Relaxed crystal structures

Pb2Cu2O7 (Fd-3m), relaxed in r2SCAN+U:
{"group": "Fd-3m", "origin": 2, "cell": {"a": 9.97}, "sites": [["Pb", "16d", 0.5, 0.5, 0.5], ["Cu", "16c", 0, 0, 0], ["O", "48f", 0.3422, 0.125, 0.125], ["O", "8b", 0.375, 0.375, 0.375]]}

YCu6O8 (Fm-3m), relaxed in r2SCAN+U:
{"group": "Fm-3m", "cell": {"a": 9.252}, "sites": [["Y", "4a", 0, 0, 0], ["Cu", "24d", 0, 0.25, 0.25], ["O", "32f", 0.144, 0.144, 0.144]]}

Cu6ThO8 (Fm-3m), relaxed in r2SCAN:
{"group": "Fm-3m", "cell": {"a": 9.402}, "sites": [["Th", "4a", 0, 0, 0], ["Cu", "24d", 0, 0.25, 0.25], ["O", "32f", 0.1457, 0.1457, 0.1457]]}
